Relaxed structures: R-3m RbLaS2(10-14) on Pn-3m Cu2O(110)

2 cells of RbLaS2(10-14) on 3 of Cu2O(110), with [1-210] along [001]; the film is strained by −1.0% and −1.3% in the plane and +0.8% along its normal. The learned potential PET-MAD placed the film on the substrate, for up to three pairs of terminations. DFT then relaxed up to 6 Å on each side of the interface, with the rest of the substrate held and the rest of the film rigid, and the same atoms of each slab alone.

The interface (96 Cu, 12 La, 48 O, 12 Rb and 24 S atoms), relaxed in r2SCAN+rVV10:
192
Lattice="4.2398 0 0 0 17.9879 0 0 0 53.76" pbc="T T F"
Cu 1.817 3.002 6.733
Cu 1.817 8.998 6.733
Cu 1.817 14.994 6.733
O 2.245 0.005 7.415
O 0.049 3.002 7.386
O 2.245 6.001 7.415
O 0.049 8.998 7.386
O 2.245 11.997 7.415
O 0.049 14.994 7.386
Cu 3.363 1.411 7.544
Cu 3.365 4.595 7.548
Cu 3.363 7.407 7.544
Cu 3.365 10.591 7.548
Cu 3.363 13.403 7.544
Cu 3.365 16.587 7.548
Cu 1.143 0.005 8.862
Cu 1.143 6.001 8.862
Cu 1.143 11.997 8.862
Cu 0.923 2.997 9.049
Cu 0.923 8.993 9.049
Cu 0.923 14.989 9.049
O 0.05 0.005 10.362
Cu 3.24 1.518 10.405
O 2.153 3.004 10.429
Cu 3.244 4.486 10.4
O 0.05 6.001 10.362
Cu 3.24 7.514 10.405
O 2.153 9 10.429
Cu 3.244 10.482 10.4
O 0.05 11.997 10.362
Cu 3.24 13.51 10.405
O 2.153 14.996 10.429
Cu 3.244 16.478 10.4
Cu 1.06 0 11.884
Cu 1.06 2.998 11.884
Cu 1.06 5.996 11.884
Cu 1.06 8.994 11.884
Cu 1.06 11.992 11.884
Cu 1.06 14.99 11.884
O 2.12 0 13.383
Cu 3.18 1.499 13.383
O 0 2.998 13.383
Cu 3.18 4.497 13.383
O 2.12 5.996 13.383
Cu 3.18 7.495 13.383
O 0 8.994 13.383
Cu 3.18 10.493 13.383
O 2.12 11.992 13.383
Cu 3.18 13.491 13.383
O 0 14.99 13.383
Cu 3.18 16.489 13.383
Cu 1.06 0 14.882
Cu 1.06 2.998 14.882
Cu 1.06 5.996 14.882
Cu 1.06 8.994 14.882
Cu 1.06 11.992 14.882
Cu 1.06 14.99 14.882
O 0 0 16.381
Cu 3.18 1.499 16.381
O 2.12 2.998 16.381
Cu 3.18 4.497 16.381
O 0 5.996 16.381
Cu 3.18 7.495 16.381
O 2.12 8.994 16.381
Cu 3.18 10.493 16.381
O 0 11.992 16.381
Cu 3.18 13.491 16.381
O 2.12 14.99 16.381
Cu 3.18 16.489 16.381
Cu 1.06 0 17.88
Cu 1.06 2.998 17.88
Cu 1.06 5.996 17.88
Cu 1.06 8.994 17.88
Cu 1.06 11.992 17.88
Cu 1.06 14.99 17.88
O 2.12 0 19.379
Cu 3.18 1.499 19.379
O 0 2.998 19.379
Cu 3.18 4.497 19.379
O 2.12 5.996 19.379
Cu 3.18 7.495 19.379
O 0 8.994 19.379
Cu 3.18 10.493 19.379
O 2.12 11.992 19.379
Cu 3.18 13.491 19.379
O 0 14.99 19.379
Cu 3.18 16.489 19.379
Cu 1.06 0 20.878
Cu 1.06 2.998 20.878
Cu 1.06 5.996 20.878
Cu 1.06 8.994 20.878
Cu 1.06 11.992 20.878
Cu 1.06 14.99 20.878
O 0 0 22.377
Cu 3.18 1.499 22.377
O 2.12 2.998 22.377
Cu 3.18 4.497 22.377
O 0 5.996 22.377
Cu 3.18 7.495 22.377
O 2.12 8.994 22.377
Cu 3.18 10.493 22.377
O 0 11.992 22.377
Cu 3.18 13.491 22.377
O 2.12 14.99 22.377
Cu 3.18 16.489 22.377
Cu 1.06 0 23.876
Cu 1.06 2.998 23.876
Cu 1.06 5.996 23.876
Cu 1.06 8.994 23.876
Cu 1.06 11.992 23.876
Cu 1.06 14.99 23.876
O 3.984 3.13 25.149
Cu 3.132 1.503 25.159
Cu 3.277 10.444 25.202
O 2.361 12.046 25.163
Cu 2.922 4.626 25.324
O 4.21 8.866 25.348
Cu 3.428 13.53 25.326
O 2.264 17.872 25.258
Cu 3.385 16.426 25.383
Cu 3.002 7.482 25.462
O 1.814 6.074 25.567
O 0.28 14.996 25.559
Cu 0.927 3.068 26.539
Cu 1.159 11.933 26.543
Cu 1.187 17.896 26.736
Cu 0.903 8.915 26.953
Cu 1.27 14.969 27.142
Cu 0.81 6.171 27.163
O 2.256 2.993 27.778
O 4.089 11.842 27.813
Cu 3.297 1.508 27.893
Cu 3.232 4.551 28.049
Cu 2.909 10.438 27.954
Cu 3.113 13.378 28.059
Cu 3.188 16.469 28.196
O 0.034 17.98 28.154
Cu 2.918 7.574 28.352
O 1.865 9.064 28.491
O 3.976 6.091 28.709
O 2.322 14.919 28.702
Cu 0.951 12.239 29.264
Cu 1.377 3.331 29.366
Cu 0.997 17.244 29.556
La 3.362 14.611 31.038
La 3.385 5.746 31.119
Rb 3.364 9.972 31.126
S 1.312 12.669 31.3
Rb 3.326 1.227 31.439
S 1.156 3.699 31.409
S 1.305 16.612 31.541
S 1.254 7.569 31.566
S 3.367 14.663 34.023
S 3.369 5.655 34.15
La 1.248 7.588 34.404
Rb 1.251 3.171 34.529
Rb 1.244 12.079 34.456
La 1.248 16.564 34.451
S 3.369 0.538 34.663
S 3.367 9.575 34.655
S 1.249 7.637 37.342
S 1.249 16.631 37.342
La 3.367 0.595 37.559
Rb 3.367 5.094 37.56
La 3.367 9.588 37.559
Rb 3.367 14.088 37.56
S 1.245 2.551 37.778
S 1.245 11.544 37.778
S 3.369 0.655 40.482
S 3.369 9.649 40.482
La 1.247 2.607 40.698
Rb 1.247 7.106 40.7
La 1.247 11.601 40.698
Rb 1.247 16.1 40.7
S 3.365 4.563 40.917
S 3.365 13.557 40.917
S 1.248 2.658 43.628
S 1.248 11.652 43.628
Rb 3.368 0.138 43.807
La 3.365 4.589 43.842
Rb 3.368 9.132 43.807
La 3.365 13.583 43.842
S 1.243 6.584 43.978
S 1.243 15.578 43.978
S 3.368 4.764 46.72
S 3.368 13.758 46.72
La 1.243 6.766 46.776
La 1.243 15.76 46.776
Rb 1.249 2.175 47.066
S 3.364 8.581 47.075
Rb 1.249 11.169 47.066
S 3.364 17.575 47.075

The strained slab of R-3m RbLaS2(10-14) alone (12 La, 12 Rb and 24 S atoms), relaxed in r2SCAN+rVV10:
48
Lattice="4.2398 0 0 0 17.9879 0 0 0 30.24" pbc="T T F"
Rb 3.361 1.048 7.159
S 1.24 3.638 7.159
Rb 3.361 10.043 7.154
S 1.24 12.632 7.159
La 3.36 5.467 7.464
S 1.24 7.46 7.513
La 3.359 14.461 7.464
S 1.24 16.454 7.513
S 3.359 5.639 10.264
S 3.359 14.633 10.264
Rb 1.239 3.087 10.446
La 1.24 7.63 10.404
Rb 1.24 12.081 10.447
La 1.239 16.624 10.405
S 3.359 0.568 10.619
S 3.359 9.562 10.619
S 1.24 7.651 13.335
S 1.24 16.645 13.335
La 3.357 0.608 13.552
Rb 3.358 5.108 13.553
La 3.357 9.602 13.552
Rb 3.358 14.102 13.553
S 1.235 2.564 13.77
S 1.235 11.558 13.77
S 3.36 0.669 16.475
S 3.36 9.663 16.475
La 1.237 2.621 16.691
Rb 1.238 7.12 16.693
La 1.237 11.614 16.691
Rb 1.238 16.114 16.693
S 3.355 4.577 16.91
S 3.355 13.571 16.91
S 1.238 2.672 19.621
S 1.238 11.666 19.621
Rb 3.359 0.151 19.8
La 3.356 4.603 19.835
Rb 3.359 9.145 19.8
La 3.356 13.597 19.835
S 1.233 6.598 19.971
S 1.233 15.592 19.971
S 3.358 4.778 22.713
S 3.358 13.772 22.713
La 1.234 6.78 22.768
La 1.234 15.774 22.768
Rb 1.239 2.189 23.058
S 3.355 8.595 23.068
Rb 1.239 11.183 23.058
S 3.355 17.589 23.068
